Relaxed crystal structures

RbYTi2O6 (P4/mmm), relaxed in r2SCAN+rVV10:
{"group": "P4/mmm", "cell": {"a": 3.729, "c": 10.553}, "sites": [["Y", "1a", 0, 0, 0], ["Rb", "1b", 0, 0, 0.5], ["Ti", "2h", 0.5, 0.5, 0.199], ["O", "2h", 0.5, 0.5, 0.3574], ["O", "4i", 0, 0.5, 0.133]]}

RbYTi2O6 (P4/mmm), relaxed in PBEsol:
{"group": "P4/mmm", "cell": {"a": 3.723, "c": 10.573}, "sites": [["Y", "1a", 0, 0, 0], ["Rb", "1b", 0, 0, 0.5], ["Ti", "2h", 0.5, 0.5, 0.1975], ["O", "2h", 0.5, 0.5, 0.3559], ["O", "4i", 0, 0.5, 0.1321]]}

CsYTi2O6 (P4/mmm), relaxed in r2SCAN+rVV10:
{"group": "P4/mmm", "cell": {"a": 3.75, "c": 10.796}, "sites": [["Y", "1a", 0, 0, 0], ["Cs", "1b", 0, 0, 0.5], ["Ti", "2h", 0.5, 0.5, 0.1933], ["O", "2h", 0.5, 0.5, 0.348], ["O", "4i", 0, 0.5, 0.1296]]}

RbYThTiO6 (P4/nmm), relaxed in r2SCAN+rVV10:
{"group": "P4/nmm", "origin": 2, "cell": {"a": 3.888, "c": 18.89}, "sites": [["O", "2a", 0.75, 0.25, 0], ["Th", "2c", 0.25, 0.25, 0.0748], ["O", "4f", 0.75, 0.25, 0.1495], ["Y", "2c", 0.25, 0.25, 0.7898], ["O", "4f", 0.75, 0.25, 0.2974], ["Ti", "2c", 0.25, 0.25, 0.3212], ["O", "2c", 0.25, 0.25, 0.4125], ["Rb", "2c", 0.25, 0.25, 0.569]]}

KYThTiO6 (P4/nmm), relaxed in r2SCAN+rVV10:
{"group": "P4/nmm", "origin": 2, "cell": {"a": 3.873, "c": 18.504}, "sites": [["O", "2a", 0.75, 0.25, 0], ["Th", "2c", 0.25, 0.25, 0.0766], ["O", "4f", 0.75, 0.25, 0.153], ["Y", "2c", 0.25, 0.25, 0.7848], ["O", "4f", 0.75, 0.25, 0.3044], ["Ti", "2c", 0.25, 0.25, 0.3293], ["O", "2c", 0.25, 0.25, 0.4224], ["K", "2c", 0.25, 0.25, 0.569]]}

KYHfTiO6 (P21/c), relaxed in r2SCAN+rVV10:
{"group": "P2_1/c", "cell": {"a": 18.196, "b": 5.312, "c": 5.387, "beta": 92.97}, "sites": [["Hf", "4e", 0.0744, 0.0359, 0.1922], ["O", "4e", 0.0151, 0.3076, 0.3624], ["O", "4e", 0.1286, 0.7706, 0.4293], ["O", "4e", 0.1491, 0.2688, 0.4842], ["Y", "4e", 0.2016, 0.9784, 0.7156], ["O", "4e", 0.3016, 0.2695, 0.4417], ["O", "4e", 0.2892, 0.7651, 0.4778], ["Ti", "4e", 0.3228, 0.002, 0.2184], ["O", "4e", 0.4181, 0.9841, 0.2359], ["K", "4e", 0.4314, 0.0098, 0.7375]]}

KYHfTiO6 (P21/c), relaxed in r2SCAN+rVV10:
{"group": "P2_1/c", "cell": {"a": 17.676, "b": 5.333, "c": 5.501, "beta": 92.4}, "sites": [["Hf", "4e", 0.0716, 0.0023, 0.1996], ["O", "4e", 0.0359, 0.3293, 0.3571], ["O", "4e", 0.1139, 0.7948, 0.4809], ["O", "4e", 0.1769, 0.3722, 0.6455], ["Y", "4e", 0.2008, 0.9816, 0.7603], ["O", "4e", 0.3066, 0.2938, 0.425], ["O", "4e", 0.2799, 0.7832, 0.4975], ["Ti", "4e", 0.3161, 0.0068, 0.2261], ["O", "4e", 0.4135, 0.9697, 0.2414], ["K", "4e", 0.4314, 0.0153, 0.7378]]}

KYTiSnO6 (P21/c), relaxed in r2SCAN+rVV10:
{"group": "P2_1/c", "cell": {"a": 17.694, "b": 5.31, "c": 5.47, "beta": 92.25}, "sites": [["Sn", "4e", 0.0703, -0.0028, 0.1921], ["O", "4e", 0.0353, 0.3327, 0.3536], ["O", "4e", 0.1134, 0.7973, 0.4788], ["O", "4e", 0.1757, 0.3748, 0.6457], ["Y", "4e", 0.2003, 0.9841, 0.758], ["O", "4e", 0.3052, 0.2909, 0.4301], ["O", "4e", 0.2802, 0.7817, 0.4988], ["Ti", "4e", 0.3161, 0.0045, 0.2277], ["O", "4e", 0.4137, 0.9701, 0.2421], ["K", "4e", 0.4314, 0.0165, 0.7394]]}

RbKY2Ti2Sn2O12 (P21), relaxed in r2SCAN+rVV10:
{"group": "P2_1", "cell": {"a": 17.895, "b": 5.327, "c": 5.481, "beta": 92.14}, "sites": [["Sn", "2a", 0.0693, 0.9972, 0.9422], ["Sn", "2a", 0.0691, 0.5034, 0.4422], ["O", "2a", 0.0351, 0.3331, 0.1033], ["O", "2a", 0.0352, 0.1672, 0.6037], ["O", "2a", 0.1115, 0.7972, 0.2281], ["O", "2a", 0.1115, 0.7034, 0.7282], ["O", "2a", 0.1731, 0.3751, 0.3953], ["O", "2a", 0.1737, 0.1244, 0.8957], ["Y", "2a", 0.1973, 0.9848, 0.5063], ["Y", "2a", 0.1973, 0.5157, 0.0072], ["O", "2a", 0.3005, 0.2906, 0.1799], ["O", "2a", 0.3013, 0.2098, 0.6776], ["O", "2a", 0.2756, 0.781, 0.2472], ["O", "2a", 0.2757, 0.7188, 0.7461], ["Ti", "2a", 0.3101, 0.0048, 0.9765], ["Ti", "2a", 0.3117, 0.4959, 0.4763], ["O", "2a", 0.4062, 0.9691, 0.9912], ["O", "2a", 0.4084, 0.5322, 0.4886], ["K", "2a", 0.4265, 0.0172, 0.4888], ["Rb", "2a", 0.4343, 0.4786, 0.9888]]}

RbYHf2O6 (P21/c), relaxed in r2SCAN+rVV10:
{"group": "P2_1/c", "cell": {"a": 18.442, "b": 5.431, "c": 5.627, "beta": 92.01}, "sites": [["Hf", "4e", 0.067, 0.0039, 0.1998], ["O", "4e", 0.0358, 0.33, 0.3572], ["O", "4e", 0.104, 0.7932, 0.4752], ["O", "4e", 0.1675, 0.3718, 0.6414], ["Y", "4e", 0.1859, 0.9807, 0.7587], ["O", "4e", 0.2923, 0.3256, 0.3873], ["O", "4e", 0.2587, 0.7936, 0.4935], ["Hf", "4e", 0.3016, 0.0042, 0.2144], ["O", "4e", 0.4034, 0.9654, 0.2397], ["Rb", "4e", 0.4361, 0.0214, 0.7406]]}

RbYHf2O6 (P21/c), relaxed in r2SCAN:
{"group": "P2_1/c", "cell": {"a": 18.592, "b": 5.441, "c": 5.645, "beta": 92.04}, "sites": [["Hf", "4e", 0.0669, 0.0037, 0.1985], ["O", "4e", 0.0348, 0.327, 0.3589], ["O", "4e", 0.1044, 0.7925, 0.4728], ["O", "4e", 0.1664, 0.3697, 0.6387], ["Y", "4e", 0.1857, 0.9803, 0.7581], ["O", "4e", 0.2914, 0.3244, 0.388], ["O", "4e", 0.2584, 0.7932, 0.4928], ["Hf", "4e", 0.3009, 0.0044, 0.2139], ["O", "4e", 0.4021, 0.9665, 0.2393], ["Rb", "4e", 0.4351, 0.0203, 0.7408]]}

RbYSn2O6 (P21/c), relaxed in r2SCAN+rVV10:
{"group": "P2_1/c", "cell": {"a": 18.75, "b": 5.365, "c": 5.544, "beta": 91.89}, "sites": [["Sn", "4e", 0.0654, -0.0029, 0.1919], ["O", "4e", 0.034, 0.3339, 0.3531], ["O", "4e", 0.1048, 0.7968, 0.4755], ["O", "4e", 0.1643, 0.3731, 0.6409], ["Y", "4e", 0.1853, 0.9849, 0.7581], ["O", "4e", 0.2887, 0.3195, 0.3934], ["O", "4e", 0.2604, 0.7896, 0.4951], ["Sn", "4e", 0.305, -0.0021, 0.2167], ["O", "4e", 0.4071, 0.9634, 0.2411], ["Rb", "4e", 0.4379, 0.0248, 0.7421]]}

RbYHf2O6 (P4/mmm), relaxed in r2SCAN+rVV10:
{"group": "P4/mmm", "cell": {"a": 3.849, "c": 11.186}, "sites": [["Y", "1a", 0, 0, 0], ["Rb", "1b", 0, 0, 0.5], ["Hf", "2h", 0.5, 0.5, 0.1966], ["O", "2h", 0.5, 0.5, 0.3595], ["O", "4i", 0, 0.5, 0.1236]]}

RbYHf2O6 (P-31m), relaxed in r2SCAN+rVV10:
{"group": "P-31m", "cell": {"a": 5.659, "c": 6.824}, "sites": [["Y", "1a", 0, 0, 0], ["Rb", "1b", 0, 0, 0.5], ["Hf", "2c", "1/3", "2/3", 0], ["O", "6k", 0.3518, 0, 0.1509]]}

RbYHf2O6 (P21/m), relaxed in r2SCAN+rVV10:
{"group": "P2_1/m", "cell": {"a": 5.646, "b": 8.053, "c": 11.658, "beta": 90.15}, "sites": [["Rb", "2e", 0.0133, 0.25, 0.2495], ["Rb", "2e", 0.4996, 0.25, 0.4872], ["Y", "2e", 0.4915, 0.25, 0.9798], ["Y", "2e", 0.9981, 0.25, 0.7193], ["Hf", "2a", 0, 0, 0], ["Hf", "2c", 0, 0, 0.5], ["Hf", "4f", 0.4941, 0.0015, 0.7549], ["O", "2e", 0.5314, 0.25, 0.2427], ["O", "2e", 0.6095, 0.25, 0.7923], ["O", "2e", 0.8879, 0.25, 0.0181], ["O", "2e", 0.9822, 0.25, 0.4935], ["O", "4f", 0.1982, 0.0763, 0.8579], ["O", "4f", 0.233, 0.5211, 0.3589], ["O", "4f", 0.2487, 0.044, 0.63], ["O", "4f", 0.3198, 0.0381, 0.0861]]}
